Computed properties of Sc3IrGa5 (P-62m)

Sc3IrGa5 was modelled from Zr3IrGa5 (P-62m; itself a constructed crystal) by replacing Zr by Sc.

The DFT code relaxed the cell in r2SCAN, with the DFT code's soft PAW datasets, plane waves to 500 eV, Gaussian smearing of 0.1 eV. A copy was also relaxed with PBEsol and the machine-learned potential PET-OMat-S.

Computing times, on virtual CPUs of a shared AMD EPYC server
Method | k-points | One run
r2SCAN | 6×6×8 | 65 s on 1 CPU
PBEsol | 6×6×8 | 33 s on 1 CPU
r2SCAN+SOC | 6×6×8 | 79 s on 2 CPUs
HSE06 | 6×6×8 | 47 s on 8 CPUs
PET-OMat-S | n/a | under 1 s on 1 CPU
One run is the wall time to compute the 9-atom cell from scratch, at fixed geometry with those k-points, plus any analysis of its bands, orbitals and charges, which differs between methods.

The resistivity is only the part that phonons cause in a perfect, ordered crystal, by the Boltzmann equation with harmonic phonons and no thermal expansion. In tests, half of 74 compounds measured 1.1 to 2 times r2SCAN's value, or 1.2 to 2.1 times PBEsol's, in part from their defects. A quarter measured more, carbides often several times as much, and a few about a third less than was computed. Spin-orbit coupling is left out, and can matter with Ir: in tests with Ta, W, Re, Ir and Pt, leaving it out put the resistivity 4 to 36% low. The mean over directions is the inverse of the mean conductivity, and is near a polycrystal's value.

The crystal is hexagonal (P-62m). Its primitive cell in POSCAR format:
Sc3IrGa5
1.0
6.6348 0 0
-3.3174 5.7459 0
0 0 4.0987
Ga Sc Ir
5 3 1
Direct
0.3333 0.6667 0.5
0.6667 0.3333 0.5
0.7573 0 0.5
0.2427 0.2427 0.5
0 0.7573 0.5
0.4159 0 0
0.5841 0.5841 0
0 0.4159 0
0 0 0

At 0 K, r2SCAN finds no imaginary vibration in a supercell of 108 atoms.

Property | r2SCAN | PBEsol | PET-OMat-S
Formation energy (eV/atom) | −0.823 | −0.771 | −0.715
Volume per atom (Å³) | 17.36 | 17.03 | 17.80
Resistivity from phonons at 300 K (mean over directions), in μΩ cm | 26.8 | 26.7 | n/a
Bulk modulus (GPa) | n/a | 111 | 97

It has no band gap in r2SCAN, and the states at the Fermi level are mainly Sc d and Ga p. It has none in HSE06 either.